Relaxed structures: F-43m ZnSe(110) on R-3m Ba3V2O8(01-12)

2 cells of ZnSe(110) on 1 of Ba3V2O8(01-12), with [001] along [2-1-10]; the film is strained by +1.9% and −1.9% in the plane and −0.3% along its normal. The learned potential PET-MAD placed the film on the substrate, for up to three pairs of terminations. DFT then relaxed up to 6 Å on each side of the interface, with the rest of the substrate held and the rest of the film rigid, and the same atoms of each slab alone.

The interface (12 Ba, 32 O, 20 Se, 8 V and 20 Zn atoms), relaxed in r2SCAN+rVV10:
92
Lattice="5.7508 0 0 0 7.8337 0 0 0 51.2" pbc="T T F"
O 5.738 6.183 6.858
Ba 2.868 5.485 7.427
O 5.718 1.034 7.667
V 5.741 7.279 8.149
O 1.462 3.849 8.958
O 4.288 3.852 8.963
O 1.448 7.022 9.096
O 4.303 7.007 9.118
Ba 2.883 1.533 9.188
V 0 3.64 9.835
O 0.001 2.114 10.594
Ba 2.877 5.387 10.944
O 0 4.824 11.082
O 2.874 0.279 11.514
Ba 0.001 7.557 11.672
O 2.877 3.012 12.012
V 2.875 1.482 12.737
O 1.476 5.928 13.431
O 4.274 5.928 13.431
Ba 0 3.612 13.573
O 1.476 1.297 13.716
O 4.274 1.297 13.716
V 2.875 5.742 14.41
O 2.875 4.199 15.132
Ba 0 7.494 15.423
O 2.875 6.955 15.626
O 0 2.38 16.032
Ba 2.875 1.841 16.235
O 0 5.136 16.526
V 0 3.593 17.248
O 1.399 0.205 17.942
O 4.352 0.205 17.942
Ba 2.875 5.723 18.084
O 1.399 3.407 18.227
O 4.352 3.407 18.227
V 0 0.019 18.921
O 0.006 6.299 19.596
Ba 2.884 1.761 19.982
O 5.735 1.199 20.172
O 2.892 4.484 20.516
Ba 0.006 3.954 20.696
O 2.867 7.235 21.036
V 2.898 5.688 21.745
O 1.494 2.26 22.443
O 1.452 5.489 22.63
O 4.365 5.489 22.599
Ba 0.065 7.768 22.6
O 4.237 2.168 22.702
V 2.759 2.064 23.577
Ba 0.039 3.968 24.238
O 2.484 0.542 24.34
O 2.598 3.361 24.684
Zn 3.113 0.113 26.206
Se 4.484 5.934 26.271
Se 4.773 1.864 26.393
Zn 3.296 3.795 26.548
Zn 0.178 5.926 28.227
Se 1.732 7.805 28.237
Se 1.651 3.931 28.297
Zn 0.294 1.901 28.417
Se 4.546 1.95 30.317
Zn 3.117 3.932 30.274
Se 4.592 5.866 30.276
Zn 3.122 7.801 30.26
Zn 0.252 1.95 32.266
Se 1.704 3.908 32.266
Zn 0.252 5.867 32.266
Se 1.704 7.825 32.266
Se 4.58 1.95 34.256
Zn 3.127 3.908 34.256
Se 4.58 5.866 34.256
Zn 3.127 7.825 34.256
Zn 0.252 1.95 36.246
Se 1.704 3.908 36.246
Zn 0.252 5.867 36.246
Se 1.704 7.825 36.246
Se 4.58 1.95 38.236
Zn 3.127 3.908 38.236
Se 4.58 5.866 38.236
Zn 3.127 7.825 38.236
Zn 0.263 1.955 40.197
Se 1.721 3.913 40.24
Zn 0.263 5.872 40.197
Se 1.721 7.83 40.24
Se 4.572 1.958 42.186
Se 4.572 5.875 42.186
Zn 3.112 0 42.293
Zn 3.112 3.917 42.293
Zn 0.663 1.958 43.702
Zn 0.663 5.875 43.702
Se 1.82 -0.001 44.349
Se 1.82 3.916 44.349

The strained slab of F-43m ZnSe(110) alone (20 Se and 20 Zn atoms), relaxed in r2SCAN+rVV10:
40
Lattice="5.7508 0 0 0 7.8337 0 0 0 32" pbc="T T F"
Se 4.7 1.946 6.901
Se 4.699 5.863 6.903
Zn 3.543 3.904 7.549
Zn 3.543 7.822 7.548
Zn 0.242 1.945 8.957
Zn 0.241 5.862 8.958
Se 1.701 3.903 9.066
Se 1.701 7.819 9.066
Se 4.602 1.941 11.011
Se 4.602 5.857 11.012
Zn 3.143 3.9 11.054
Zn 3.142 7.817 11.055
Zn 0.253 1.937 13.016
Se 1.705 3.896 13.016
Zn 0.253 5.854 13.016
Se 1.705 7.812 13.016
Se 4.581 1.937 15.006
Zn 3.128 3.896 15.006
Se 4.581 5.854 15.006
Zn 3.128 7.812 15.006
Zn 0.253 1.937 16.996
Se 1.705 3.896 16.996
Zn 0.253 5.854 16.996
Se 1.705 7.812 16.996
Se 4.581 1.937 18.986
Zn 3.128 3.896 18.986
Se 4.581 5.854 18.986
Zn 3.128 7.812 18.986
Zn 0.264 1.943 20.947
Zn 0.264 5.859 20.947
Se 1.722 3.9 20.99
Se 1.722 7.817 20.99
Se 4.573 1.945 22.936
Se 4.573 5.862 22.936
Zn 3.113 3.905 23.043
Zn 3.113 7.821 23.043
Zn 0.664 1.946 24.452
Zn 0.664 5.862 24.452
Se 1.821 3.904 25.099
Se 1.821 7.82 25.099
